Relaxed structures from a DFT study of one added water molecule (whole or as two hydroxyls) in amorphous In-Zn oxide (In:Zn = 1:2)

They can include metastable forms and reference structures, such as a clean host or a free molecule. Learned potentials proposed many of the starting structures, and made any amorphous part.

A periodic cell (H2In24O85Zn48), relaxed in r2SCAN:
159
Lattice="12.5277 0 0 0 12.5277 0 0 0 12.5277" pbc="T T T"
O 10.835 11.902 0.024
In 5.228 0.986 0.244
O 2.022 6.879 0.203
Zn 10.263 2.43 0.259
Zn 3.799 7.969 0.331
In 6.716 10.386 0.325
O 5.308 3.205 0.501
O 9.21 6.504 0.488
O 6.99 8.388 0.575
O 11.296 9.069 0.76
O 7.24 1.185 0.893
O 3.167 9.931 0.916
O 8.938 3.726 0.965
O 1.206 12.068 0.959
In 3.115 3.023 1.141
O 8.422 11.165 1.329
In 0.954 9.798 1.416
Zn 11.911 0.096 1.486
Zn 5.145 5.844 1.499
H 3.902 10.214 1.5
In 7.013 3.199 1.796
Zn 10.191 10.295 1.765
O 11.129 1.793 1.886
O 0.069 5.232 1.875
Zn 12.452 3.274 2.021
O 4.051 1.131 2.08
Zn 9.003 5.43 2.101
O 5.538 10.243 2.148
O 3.575 4.763 2.187
O 6.92 5.33 2.204
O 4.146 7.399 2.196
Zn 2.256 0.388 2.296
In 2.098 6.399 2.304
Zn 7.743 8.373 2.293
O 1.553 2.293 2.427
In 8 0.302 2.628
O 11.95 10.92 2.599
H 5.649 11.124 2.583
O 1.505 8.377 2.801
O 9.247 9.221 3.168
O 8.375 2.352 3.352
Zn 4.817 8.711 3.365
O 6.21 12.413 3.504
O 5.746 3.179 3.663
O 9.895 5.805 3.722
O 9.663 12.444 3.736
O 6.634 7.878 3.769
Zn 6.302 5.966 3.923
O 11.965 3.286 4.044
Zn 3.89 4.232 4.025
In 12.068 5.426 4.016
Zn 10.262 7.816 3.963
In 4.789 1.351 4.076
In 10.351 1.928 4.143
O 1.796 0.002 4.169
O 1.692 5.437 4.19
Zn 9.284 10.746 4.507
In 12.369 11.386 4.543
In 1.079 2.023 4.609
O 11.993 7.514 4.642
Zn 1.194 8.444 4.673
Zn 5.867 11.11 4.867
O 3.218 2.609 4.96
O 4.554 5.816 5.035
O 4.461 9.744 4.955
In 7.417 3.11 5.059
O 11.799 0.741 5.304
Zn 7.558 8.576 5.295
O 7.286 5.21 5.49
O 1.153 10.161 5.528
O 7.597 10.566 5.538
O 4.565 12.448 5.621
O 9.249 7.759 5.687
In 2.85 11.3 5.685
Zn 2.603 5.811 5.84
O 10.722 10.539 5.807
O 9.398 3.171 5.898
In 9.321 5.615 5.958
O 11.401 5.357 6.13
O 6.41 1.92 6.356
O 1.653 7.4 6.375
O 0.851 2.67 6.645
Zn 12.279 7.056 6.611
In 5.707 6.155 6.727
O 6.484 8.095 6.835
Zn 4.846 9.08 6.819
Zn 10.157 8.991 6.857
Zn 11.023 12.203 6.887
In 2.914 2.61 7.078
Zn 11.878 3.825 7.137
Zn 5.309 0.508 7.292
O 2.312 0.394 7.394
O 2.92 4.702 7.423
O 9.337 0.253 7.54
O 3.379 10.092 7.46
In 7.96 11.312 7.477
Zn 9.322 2.178 7.626
Zn 6.209 3.041 7.945
Zn 2.439 8.238 7.884
O 8.882 6.236 8.03
O 11.421 8.088 8.044
O 4.235 7.328 8.064
O 12.494 11.719 8.122
O 4.533 2.029 8.247
O 8.794 9.576 8.199
O 6.003 4.933 8.321
Zn 7.798 7.862 8.34
In 0.519 1.279 8.38
O 11.184 2.368 8.399
O 6.153 11.692 8.352
In 2.069 11.179 8.665
O 7.954 2.898 8.844
O 12.148 4.999 8.777
Zn 11.97 9.864 8.792
Zn 1.495 4.802 8.928
Zn 4.067 5.409 8.923
O 1.278 9.211 9.111
Zn 7.975 4.892 9.186
O 1.838 2.779 9.347
In 10.74 6.578 9.422
Zn 4.86 7.974 9.838
Zn 11.159 3.58 9.925
O 2.341 6.263 9.883
O 6.713 8.063 9.927
O 10.81 10.739 10.085
In 3.814 2.109 10.179
O 9.777 4.863 10.185
Zn 9.065 9.814 10.163
Zn 6.181 11.929 10.243
O 4.177 4.144 10.405
O 2.904 11.952 10.352
Zn 7.773 1.916 10.475
O 0.264 0.919 10.586
Zn 11.015 0.156 10.67
O 5.936 1.36 10.703
O 9.492 7.958 10.665
In 1.438 7.951 10.905
O 3.603 8.713 10.998
O 7.341 5.163 11.084
O 7.831 11.062 11.057
Zn 0.892 2.721 11.199
O 12.097 6.777 11.198
O 9.442 1.376 11.252
Zn 5.649 4.509 11.579
Zn 3.034 5.454 11.596
In 7.643 7.193 11.571
Zn 3.462 10.559 11.58
Zn 1.676 0.067 11.716
O 11.686 3.505 11.824
O 0.989 9.802 11.83
Zn 11.641 10.249 11.755
Zn 9.132 4.781 11.936
O 5.223 11.506 11.955
O 3.156 1.522 12.059
O 4.827 6.269 12.153
O 1.812 4.038 12.281
Zn 10.675 7.563 12.338
Zn 8.885 12.287 12.271
Zn 0.186 5.311 12.426

A periodic cell (H2In24O85Zn48), relaxed in HSE06:
159
Lattice="12.5277 0 0 0 12.5277 0 0 0 12.5277" pbc="T T T"
O 10.848 11.902 0.019
In 5.226 1.002 0.228
O 2.008 6.857 0.212
Zn 10.27 2.444 0.257
In 6.727 10.407 0.314
Zn 3.781 7.948 0.352
O 5.306 3.217 0.504
O 9.209 6.506 0.482
O 7.026 8.423 0.557
O 11.275 9.073 0.768
O 7.209 1.199 0.914
O 8.918 3.723 0.943
O 3.176 9.92 0.934
O 1.216 12.061 0.954
In 3.115 3.018 1.141
O 8.415 11.188 1.328
In 0.947 9.79 1.425
Zn 11.918 0.096 1.476
Zn 5.116 5.819 1.521
H 3.912 10.203 1.506
In 7.006 3.194 1.8
Zn 10.189 10.303 1.778
O 11.137 1.797 1.879
O 0.059 5.227 1.882
Zn 12.461 3.27 2.037
O 4.045 1.136 2.059
Zn 8.993 5.418 2.087
O 5.57 10.226 2.147
O 3.555 4.739 2.21
O 6.903 5.308 2.217
O 4.126 7.381 2.222
Zn 2.25 0.388 2.297
In 2.086 6.389 2.312
Zn 7.712 8.435 2.304
O 1.561 2.291 2.432
In 7.981 0.313 2.628
O 11.96 10.929 2.603
H 5.673 11.102 2.582
O 1.481 8.364 2.79
O 9.239 9.241 3.18
O 8.373 2.358 3.345
Zn 4.815 8.706 3.367
O 6.195 12.407 3.49
O 5.75 3.143 3.679
O 9.888 5.806 3.711
O 9.634 12.462 3.734
O 6.633 7.88 3.776
Zn 6.335 5.969 3.936
In 4.765 1.333 4.047
Zn 3.93 4.212 4.034
In 12.053 5.424 4.013
Zn 10.244 7.812 3.959
In 10.35 1.925 4.137
O 11.966 3.279 4.052
O 1.807 0.016 4.178
O 1.663 5.467 4.192
Zn 9.289 10.766 4.521
In 12.383 11.389 4.538
In 1.078 2.019 4.609
O 11.974 7.505 4.646
Zn 1.171 8.432 4.668
Zn 5.865 11.122 4.87
O 3.218 2.599 4.966
O 4.465 9.752 4.957
In 7.426 3.087 5.059
O 4.567 5.8 5.051
O 11.799 0.73 5.28
Zn 7.549 8.59 5.305
O 7.3 5.185 5.494
O 1.176 10.17 5.484
O 7.595 10.579 5.549
O 4.56 12.462 5.613
O 9.236 7.759 5.684
In 2.853 11.311 5.696
Zn 2.604 5.82 5.831
O 10.739 10.538 5.8
O 9.403 3.133 5.881
In 9.316 5.629 5.954
O 11.378 5.341 6.117
O 6.465 1.915 6.391
O 1.641 7.396 6.382
O 0.854 2.648 6.643
Zn 12.268 7.036 6.609
In 5.724 6.147 6.722
O 6.473 8.079 6.831
Zn 10.151 8.99 6.849
Zn 4.817 9.054 6.802
Zn 11.033 12.2 6.879
In 2.907 2.609 7.073
Zn 11.872 3.808 7.124
Zn 5.31 0.528 7.284
O 2.321 0.392 7.416
O 2.9 4.694 7.414
O 9.346 0.234 7.547
O 3.363 10.097 7.455
In 7.957 11.32 7.479
Zn 9.319 2.16 7.62
Zn 2.422 8.236 7.891
Zn 6.221 3.043 7.959
O 8.878 6.242 8.02
O 11.413 8.086 8.039
O 4.232 7.335 8.061
O 12.508 11.726 8.124
O 4.523 2.048 8.242
O 8.787 9.588 8.188
O 5.997 4.937 8.306
Zn 7.792 7.872 8.34
O 6.166 11.717 8.348
In 0.533 1.28 8.39
O 11.195 2.358 8.398
In 2.071 11.174 8.672
O 12.139 5.011 8.752
Zn 11.983 9.861 8.796
O 7.97 2.909 8.854
Zn 1.484 4.807 8.92
Zn 4.054 5.407 8.897
O 1.282 9.21 9.131
Zn 7.981 4.902 9.186
O 1.84 2.783 9.349
In 10.743 6.586 9.422
Zn 4.861 7.979 9.835
Zn 11.152 3.597 9.907
O 2.332 6.262 9.884
O 6.714 8.067 9.932
Zn 9.078 9.822 10.147
O 10.826 10.732 10.091
In 3.824 2.154 10.173
O 9.781 4.883 10.182
Zn 6.182 11.94 10.243
O 4.191 4.167 10.396
O 2.893 11.899 10.367
Zn 7.785 1.919 10.476
O 0.276 0.919 10.582
Zn 11.028 0.154 10.668
O 5.941 1.372 10.701
O 9.498 7.963 10.656
In 1.442 7.94 10.917
O 3.604 8.69 11.013
O 7.337 5.202 11.075
O 7.834 11.066 11.051
Zn 0.894 2.724 11.197
O 12.098 6.78 11.195
O 9.445 1.368 11.26
Zn 5.652 4.534 11.587
Zn 3.031 5.453 11.592
In 7.663 7.219 11.566
Zn 3.48 10.532 11.596
Zn 1.691 0.071 11.711
O 11.693 3.51 11.804
Zn 11.648 10.245 11.768
Zn 9.117 4.804 11.929
O 0.984 9.763 11.859
O 3.174 1.532 12.033
O 5.233 11.516 11.963
O 4.809 6.258 12.184
O 1.825 4.026 12.289
Zn 10.678 7.565 12.338
Zn 8.906 12.27 12.261
Zn 0.198 5.309 12.432

A periodic cell (In24O84Zn48), relaxed in r2SCAN:
156
Lattice="12.5277 0 0 0 12.5277 0 0 0 12.5277" pbc="T T T"
O 2.052 6.859 0.188
Zn 3.925 7.808 0.23
In 5.224 0.967 0.299
Zn 10.279 2.414 0.256
O 9.259 6.456 0.432
O 5.292 3.192 0.511
In 6.698 10.423 0.503
O 6.991 8.397 0.591
O 11.297 9.076 0.74
O 7.231 1.202 0.906
O 8.946 3.703 0.927
O 1.311 11.941 1.032
In 3.137 3.005 1.174
O 8.506 11.238 1.312
Zn 11.966 0.076 1.498
Zn 5.165 5.793 1.5
In 0.757 9.746 1.489
In 7.028 3.198 1.799
Zn 10.153 10.261 1.788
O 11.188 1.778 1.856
O 0.078 5.232 1.86
Zn 12.484 3.264 2.027
Zn 9.003 5.447 2.066
O 4.149 7.43 2.08
O 4.105 1.119 2.162
O 3.573 4.776 2.201
O 6.941 5.322 2.154
Zn 2.311 0.379 2.347
In 2.099 6.403 2.276
O 1.579 2.274 2.442
Zn 7.481 8.599 2.452
O 6.026 10.118 2.507
In 8.09 0.364 2.611
O 11.887 10.919 2.638
O 1.644 8.457 2.784
O 9.197 9.236 3.184
O 8.467 2.446 3.338
Zn 4.816 8.671 3.319
O 5.77 3.284 3.667
O 9.88 5.799 3.708
O 6.519 0.26 3.849
O 9.731 12.461 3.757
Zn 6.34 5.807 3.933
O 6.556 7.715 3.891
Zn 10.201 7.81 3.948
O 11.99 3.289 4.043
Zn 3.885 4.245 4.04
In 12.046 5.435 3.993
In 4.852 1.424 4.179
In 10.377 1.942 4.2
O 1.669 5.517 4.175
O 1.725 12.514 4.171
Zn 5.89 11.045 4.314
Zn 9.223 10.774 4.512
In 1.087 2.013 4.641
O 11.98 7.542 4.568
In 12.309 11.409 4.593
Zn 1.192 8.44 4.659
O 4.411 9.732 4.88
O 3.205 2.635 4.98
In 7.442 3.035 5.067
O 4.517 5.808 5.064
Zn 7.526 8.539 5.316
O 11.794 0.763 5.391
O 7.282 5.143 5.545
O 1.119 10.155 5.526
O 7.511 10.513 5.46
In 2.875 11.217 5.551
O 4.53 12.395 5.554
O 9.24 7.748 5.696
Zn 2.592 5.821 5.846
O 10.671 10.557 5.827
O 9.41 3.134 5.944
In 9.298 5.612 5.96
O 11.381 5.375 6.109
O 6.244 1.994 6.327
O 1.629 7.41 6.374
Zn 12.249 7.084 6.564
O 0.846 2.717 6.655
In 5.692 6.165 6.725
Zn 4.88 9.163 6.721
O 6.453 8.105 6.885
Zn 10.115 9.005 6.867
Zn 10.95 12.207 6.933
In 2.915 2.616 7.1
Zn 11.85 3.835 7.122
Zn 5.253 0.448 7.228
O 2.262 0.444 7.379
O 2.9 4.707 7.437
O 3.369 10.082 7.422
In 7.855 11.285 7.375
O 9.243 0.229 7.55
Zn 9.292 2.152 7.674
Zn 2.449 8.258 7.862
Zn 6.148 3.032 7.967
O 8.865 6.245 8.033
O 11.415 8.096 8.026
O 4.201 7.304 8.098
O 12.457 11.717 8.133
O 8.752 9.606 8.195
O 4.509 1.959 8.273
O 5.983 4.937 8.327
In 0.506 1.298 8.368
O 11.166 2.349 8.405
Zn 7.79 7.871 8.367
O 6.11 11.687 8.373
In 2.037 11.212 8.557
O 12.136 5.004 8.759
Zn 11.977 9.845 8.779
O 7.899 2.875 8.864
Zn 1.481 4.804 8.92
Zn 4.063 5.375 8.938
Zn 7.949 4.887 9.176
O 1.313 9.227 9.155
O 1.816 2.781 9.366
In 10.719 6.575 9.399
Zn 4.884 7.94 9.794
Zn 11.166 3.582 9.91
O 2.346 6.239 9.92
O 6.722 8.071 9.962
O 9.767 4.844 10.146
O 10.826 10.699 10.1
In 3.782 2.019 10.195
Zn 9.041 9.823 10.156
Zn 6.245 11.902 10.274
O 2.886 11.992 10.273
O 4.174 4.062 10.394
Zn 7.764 1.878 10.495
Zn 11.052 0.145 10.643
O 0.312 0.874 10.605
O 9.5 7.964 10.647
O 5.929 1.288 10.754
In 1.439 7.919 10.924
O 7.336 5.173 11.075
O 3.693 8.72 11.09
O 7.805 11.029 11.12
O 9.459 1.341 11.238
Zn 0.895 2.683 11.211
O 12.106 6.772 11.189
Zn 3.606 10.569 11.268
Zn 5.673 4.43 11.538
Zn 3.023 5.354 11.587
In 7.66 7.204 11.611
Zn 11.737 10.254 11.727
O 11.692 3.499 11.799
Zn 1.694 12.526 11.762
Zn 9.125 4.748 11.898
O 1.119 9.771 11.936
O 3.151 1.462 12.105
O 4.826 6.152 12.129
O 5.157 11.444 12.067
Zn 8.969 12.234 12.23
O 1.805 3.991 12.317
Zn 10.673 7.563 12.307
Zn 0.157 5.271 12.41
O 10.951 11.897 12.521

A periodic cell (H2In24O85Zn48), relaxed in r2SCAN:
159
Lattice="12.5277 0 0 0 12.5277 0 0 0 12.5277" pbc="T T T"
Zn 10.277 2.464 0.149
In 6.699 10.386 0.085
O 10.874 11.873 0.102
In 5.239 1.079 0.214
O 1.919 6.674 0.288
Zn 4.655 7.782 0.433
O 6.682 8.352 0.423
O 5.512 3.288 0.469
O 9.03 6.862 0.743
O 1.28 12.441 0.691
O 7.244 1.17 0.874
O 11.434 9.119 0.854
O 8.995 3.853 0.965
In 2.803 2.819 1.184
O 8.348 11.077 1.217
Zn 5.105 5.126 1.321
Zn 12.087 0.267 1.379
In 0.875 9.595 1.689
O 11.036 1.819 1.827
In 7.135 3.147 1.843
O 2.875 10.44 1.835
Zn 10.293 10.522 1.772
O 12.505 5.218 1.908
O 3.966 1.121 2.002
Zn 8.087 8.204 1.966
Zn 12.29 3.315 2.093
O 5.611 10.06 2.102
O 3.498 4.522 2.231
Zn 8.833 5.49 2.191
Zn 2.423 12.358 2.237
O 6.802 5.295 2.319
In 2.152 6.265 2.336
O 4.185 7.347 2.276
O 1.305 2.204 2.45
In 7.921 0.156 2.566
H 5.695 10.963 2.562
O 12.134 11.067 2.575
H 6.109 9.365 2.661
O 9.38 9.294 3.043
O 1.708 8.26 3.067
Zn 3.644 9.102 3.098
O 8.375 2.196 3.326
Zn 5.675 6.64 3.4
O 6.805 8.179 3.427
O 6.095 12.205 3.363
O 9.671 12.264 3.541
O 5.811 2.975 3.736
O 9.857 5.888 3.722
Zn 10.302 7.906 3.924
In 4.696 1.213 3.958
In 10.361 1.726 4.027
Zn 4.135 4.117 4.042
In 12.006 5.437 4.046
O 11.87 3.249 4.145
O 1.891 12.486 4.148
O 1.625 5.427 4.213
In 1.114 1.958 4.534
Zn 9.24 10.673 4.529
In 12.399 11.338 4.58
O 11.933 7.463 4.71
O 3.253 2.575 4.917
O 4.558 5.845 4.924
Zn 1.082 8.318 4.936
O 4.309 9.732 4.859
Zn 5.81 11.013 4.88
In 7.532 2.969 5.092
Zn 7.472 8.634 5.135
O 11.789 0.663 5.303
O 7.469 4.998 5.556
O 9.192 7.932 5.624
O 1.172 10.12 5.551
O 7.555 10.621 5.601
O 4.627 12.448 5.607
In 2.856 11.318 5.704
Zn 2.601 5.792 5.798
O 10.719 10.531 5.785
O 9.566 2.724 5.863
In 9.305 5.858 5.933
O 11.272 5.241 6.133
O 0.817 2.667 6.528
Zn 11.465 3.355 6.481
In 5.896 5.987 6.496
O 6.825 1.794 6.614
O 1.587 7.275 6.572
O 6.401 8.009 6.643
Zn 4.686 8.918 6.714
Zn 10.197 8.992 6.879
Zn 10.971 12.137 6.917
In 2.873 2.655 7.013
Zn 12.341 6.607 7.03
Zn 5.382 0.57 7.242
O 2.293 0.442 7.311
O 2.962 4.744 7.395
O 3.345 10.092 7.445
In 7.84 11.286 7.624
Zn 9.186 2.005 7.686
O 9.364 0.089 7.819
Zn 6.28 3.074 8.014
O 8.855 6.376 8.017
Zn 2.356 8.25 8.017
O 4.56 2.118 8.112
O 11.477 8.153 8.069
O 0.008 11.705 8.095
O 4.195 7.486 8.179
Zn 7.66 7.933 8.247
O 8.793 9.558 8.222
In 0.475 1.326 8.277
O 11.158 2.431 8.302
O 6.036 4.991 8.259
O 5.979 11.664 8.376
O 12.213 5.352 8.716
In 2.139 11.27 8.66
Zn 4.127 5.546 8.848
Zn 12.079 9.879 8.815
Zn 1.519 4.87 8.883
O 8.007 2.942 8.974
Zn 8.067 4.952 9.127
O 1.793 2.852 9.258
O 1.395 9.314 9.338
In 10.779 6.786 9.547
Zn 11.204 3.798 9.666
O 2.374 6.324 9.944
O 6.641 8.12 9.873
Zn 4.764 8.174 9.905
In 3.774 2.152 10.039
O 3.227 12.278 10.093
O 9.832 5.037 10.187
Zn 9.159 9.883 10.156
O 10.975 10.678 10.207
Zn 5.327 11.951 10.153
O 4.195 4.177 10.278
O 0.327 0.888 10.464
Zn 7.745 1.721 10.457
Zn 11.08 0.131 10.682
O 5.872 1.323 10.654
O 9.499 8.044 10.793
O 7.405 5.23 11.036
O 7.844 11.066 10.969
Zn 0.782 2.722 11.101
In 1.576 7.947 11.118
O 9.464 1.307 11.237
O 12.091 6.916 11.323
Zn 5.739 4.418 11.354
Zn 1.938 0.169 11.512
In 7.634 7.255 11.473
O 3.802 8.743 11.455
O 11.616 3.554 11.645
Zn 3.019 5.356 11.593
Zn 9.144 4.784 11.894
Zn 11.909 10.328 11.864
O 3.279 1.651 11.988
O 1.275 9.809 12.111
O 5.004 11.483 12.097
O 1.742 3.958 12.245
O 4.817 6.026 12.177
Zn 8.921 12.204 12.207
Zn 3.303 10.394 12.437
Zn 0.227 5.36 12.463
Zn 10.658 7.644 12.474

A periodic cell (H2In24O85Zn48), relaxed in HSE06:
159
Lattice="12.5277 0 0 0 12.5277 0 0 0 12.5277" pbc="T T T"
Zn 10.276 2.478 0.147
In 6.704 10.406 0.085
O 10.884 11.872 0.109
In 5.239 1.092 0.211
O 1.913 6.667 0.302
Zn 4.675 7.774 0.446
O 6.696 8.376 0.406
O 5.543 3.291 0.456
O 9.024 6.859 0.735
O 1.297 12.463 0.691
O 7.223 1.169 0.894
O 8.983 3.855 0.943
O 11.434 9.124 0.87
In 2.791 2.808 1.19
O 8.34 11.084 1.227
Zn 5.101 5.092 1.328
Zn 12.097 0.265 1.379
In 0.874 9.594 1.694
O 11.045 1.823 1.825
In 7.143 3.14 1.839
O 2.866 10.437 1.843
Zn 10.298 10.529 1.789
O 12.501 5.212 1.925
O 3.97 1.131 1.999
Zn 8.084 8.225 1.961
Zn 12.299 3.309 2.118
O 5.617 10.063 2.102
O 3.49 4.504 2.235
Zn 8.83 5.483 2.188
Zn 2.428 12.357 2.242
O 6.798 5.277 2.326
In 2.16 6.263 2.34
O 4.176 7.345 2.288
O 1.316 2.205 2.471
In 7.908 0.157 2.568
H 5.702 10.958 2.56
O 12.149 11.066 2.583
H 6.102 9.366 2.655
O 9.389 9.29 3.048
O 1.69 8.254 3.057
Zn 3.626 9.098 3.106
O 8.384 2.194 3.315
Zn 5.675 6.641 3.391
O 6.803 8.179 3.421
O 6.092 12.207 3.362
O 9.654 12.266 3.535
O 5.822 2.952 3.731
O 9.871 5.886 3.712
Zn 10.301 7.893 3.931
In 4.698 1.21 3.953
In 10.367 1.713 4.012
Zn 4.152 4.099 4.039
In 12.011 5.433 4.053
O 11.875 3.238 4.161
O 1.624 5.454 4.211
O 1.899 12.487 4.158
In 1.122 1.941 4.541
Zn 9.244 10.676 4.533
In 12.406 11.336 4.58
O 11.924 7.446 4.745
O 3.26 2.568 4.928
O 4.576 5.822 4.931
Zn 1.074 8.309 4.936
O 4.302 9.727 4.867
Zn 5.798 11.015 4.874
In 7.546 2.941 5.08
Zn 7.463 8.628 5.137
O 11.791 0.651 5.279
O 7.51 4.965 5.526
O 1.183 10.123 5.519
O 9.182 7.923 5.62
O 7.547 10.613 5.598
O 4.615 12.449 5.594
In 2.855 11.315 5.708
O 9.568 2.677 5.846
Zn 2.609 5.8 5.801
O 10.728 10.525 5.781
In 9.317 5.858 5.922
O 11.264 5.221 6.129
O 0.828 2.637 6.527
Zn 11.468 3.328 6.453
In 5.958 5.954 6.453
O 6.794 1.808 6.591
O 1.585 7.274 6.58
O 6.379 7.978 6.627
Zn 4.654 8.886 6.709
Zn 10.18 8.987 6.879
Zn 10.973 12.132 6.909
In 2.872 2.652 7.013
Zn 12.319 6.618 7.014
Zn 5.363 0.576 7.233
O 2.297 0.439 7.33
O 2.94 4.734 7.394
O 3.331 10.1 7.441
In 7.83 11.283 7.61
Zn 9.201 1.994 7.684
O 9.35 0.076 7.792
Zn 6.277 3.066 8.008
O 8.809 6.359 7.976
Zn 2.337 8.245 8.038
O 4.542 2.119 8.125
O 11.457 8.156 8.083
O 0.012 11.717 8.097
O 6.019 4.982 8.215
O 4.175 7.509 8.208
Zn 7.644 7.928 8.234
O 8.771 9.563 8.212
In 0.489 1.328 8.287
O 11.173 2.427 8.296
O 5.995 11.692 8.378
O 12.211 5.37 8.716
In 2.14 11.268 8.66
Zn 4.131 5.554 8.813
Zn 12.088 9.884 8.827
Zn 1.517 4.885 8.882
O 8.008 2.937 8.964
Zn 8.073 4.952 9.12
O 1.794 2.857 9.27
O 1.393 9.323 9.356
Zn 11.192 3.813 9.649
In 10.815 6.793 9.576
O 6.641 8.134 9.871
Zn 4.766 8.197 9.919
In 3.777 2.198 10.048
O 2.356 6.337 9.96
Zn 9.167 9.883 10.139
Zn 5.296 11.981 10.147
O 3.215 12.241 10.107
O 9.832 5.064 10.18
O 10.982 10.68 10.216
O 4.206 4.206 10.267
Zn 7.749 1.717 10.449
O 0.325 0.897 10.461
Zn 11.085 0.132 10.688
O 5.867 1.337 10.659
O 9.51 8.045 10.79
O 7.402 5.276 11.017
O 7.863 11.051 10.986
Zn 0.775 2.738 11.099
In 1.584 7.947 11.143
O 9.459 1.298 11.247
O 12.096 6.926 11.344
Zn 5.744 4.449 11.358
Zn 1.934 0.199 11.504
In 7.643 7.289 11.457
O 3.805 8.741 11.48
O 11.611 3.562 11.63
Zn 3.017 5.361 11.592
Zn 9.126 4.833 11.894
Zn 11.909 10.325 11.877
O 3.292 1.669 11.979
O 1.272 9.795 12.13
O 5.017 11.497 12.107
O 4.808 6.018 12.204
Zn 8.939 12.186 12.211
O 1.749 3.951 12.258
Zn 0.239 5.361 12.483
Zn 10.655 7.657 12.485
Zn 3.313 10.393 12.45

A periodic cell (In24O84Zn48), relaxed in r2SCAN:
156
Lattice="12.5277 0 0 0 12.5277 0 0 0 12.5277" pbc="T T T"
Zn 10.617 7.708 0
In 5.285 1.087 0.23
Zn 10.326 2.509 0.16
O 10.903 11.895 0.176
O 1.935 6.682 0.307
O 5.577 3.293 0.481
Zn 4.588 7.803 0.468
O 6.544 8.533 0.505
O 1.364 12.353 0.73
O 7.327 1.164 0.827
O 8.932 7.073 0.839
O 11.473 9.142 0.905
O 9.037 3.925 0.976
In 2.81 2.803 1.204
O 8.286 10.991 1.158
Zn 12.184 0.292 1.418
Zn 5.111 5.117 1.355
In 0.943 9.603 1.712
O 11.08 1.834 1.819
In 7.204 3.153 1.846
Zn 10.351 10.571 1.834
O 0.006 5.234 1.929
O 3.049 10.365 1.857
O 3.991 1.136 1.995
Zn 12.315 3.338 2.123
Zn 7.936 8.511 2.05
Zn 8.781 5.634 2.194
O 3.504 4.501 2.257
O 6.804 5.292 2.345
O 4.183 7.309 2.307
Zn 2.541 12.283 2.261
O 1.296 2.169 2.445
In 2.139 6.235 2.355
In 7.893 0.085 2.536
O 12.225 11.081 2.607
O 1.716 8.25 3.1
O 9.401 9.365 3.087
Zn 3.644 8.998 3.189
O 6.06 12.151 3.236
O 8.387 2.146 3.32
Zn 5.706 6.659 3.43
O 9.701 12.228 3.444
O 6.771 8.208 3.541
O 5.851 2.962 3.736
O 9.858 5.907 3.729
In 4.762 1.179 3.945
Zn 10.285 7.921 3.917
In 10.38 1.7 3.989
Zn 4.188 4.097 4.058
In 11.996 5.45 4.07
O 11.883 3.247 4.163
O 1.618 5.43 4.242
O 1.946 12.456 4.15
In 1.145 1.929 4.532
Zn 9.249 10.716 4.569
In 12.448 11.317 4.617
O 11.921 7.479 4.719
Zn 5.825 10.903 4.655
O 3.289 2.548 4.912
O 4.313 9.677 4.883
O 4.578 5.825 4.956
Zn 1.074 8.308 4.974
In 7.57 2.958 5.09
Zn 7.487 8.651 5.213
O 11.81 0.655 5.276
O 7.506 4.981 5.597
O 9.218 7.952 5.644
O 1.215 10.108 5.602
O 7.547 10.655 5.589
O 4.699 12.386 5.563
In 2.914 11.302 5.711
Zn 2.62 5.786 5.812
O 10.744 10.552 5.803
O 9.592 2.679 5.851
In 9.32 5.89 5.958
O 11.276 5.238 6.161
Zn 11.482 3.33 6.437
O 0.844 2.65 6.526
In 5.937 5.994 6.511
O 6.834 1.804 6.614
O 1.593 7.26 6.603
O 6.433 8.014 6.737
Zn 4.731 8.929 6.757
Zn 10.216 9.009 6.897
Zn 10.982 12.165 6.923
In 2.902 2.649 7.003
Zn 12.344 6.601 7.076
Zn 5.391 0.565 7.194
O 2.326 0.434 7.307
O 2.974 4.736 7.413
O 3.377 10.082 7.471
In 7.83 11.308 7.617
Zn 9.206 2.018 7.698
O 9.369 0.1 7.814
Zn 6.3 3.065 8.026
Zn 2.378 8.247 8.034
O 4.576 2.107 8.122
O 8.849 6.417 8.052
O 11.477 8.164 8.106
O 0.02 11.726 8.105
O 4.215 7.479 8.223
O 8.805 9.589 8.226
In 0.504 1.336 8.293
O 11.187 2.436 8.296
O 6.055 4.988 8.277
Zn 7.669 7.97 8.359
O 5.967 11.674 8.369
In 2.145 11.268 8.652
O 12.224 5.382 8.755
Zn 12.103 9.89 8.831
Zn 1.53 4.88 8.891
Zn 4.142 5.546 8.859
O 8.02 2.943 8.996
Zn 8.053 4.974 9.135
O 1.809 2.863 9.274
O 1.409 9.318 9.35
Zn 11.227 3.811 9.65
In 10.762 6.804 9.593
Zn 4.778 8.18 9.93
O 2.369 6.322 9.97
O 6.663 8.261 10.009
In 3.792 2.192 10.052
Zn 9.243 9.912 10.135
Zn 5.245 12.021 10.098
O 3.214 12.28 10.096
O 9.828 5.021 10.167
O 4.222 4.205 10.307
O 11.045 10.702 10.251
O 0.354 0.905 10.502
Zn 7.78 1.679 10.458
Zn 11.106 0.149 10.717
O 5.887 1.333 10.661
O 9.474 8.074 10.831
O 7.99 11.225 10.852
Zn 0.807 2.748 11.11
O 7.411 5.313 11.057
In 1.568 7.947 11.133
O 9.524 1.348 11.25
Zn 5.768 4.445 11.385
O 12.058 6.943 11.376
Zn 1.96 0.186 11.54
O 3.777 8.731 11.453
O 11.648 3.603 11.642
Zn 3.039 5.374 11.62
In 7.6 7.314 11.621
Zn 9.126 4.734 11.85
Zn 11.938 10.347 11.923
O 3.309 1.656 11.992
O 1.309 9.807 12.142
O 5.02 11.491 12.078
O 4.848 6.05 12.218
O 1.767 3.965 12.273
In 6.775 10.434 12.318
Zn 8.971 12.269 12.278
Zn 3.326 10.391 12.423
Zn 0.222 5.367 12.471
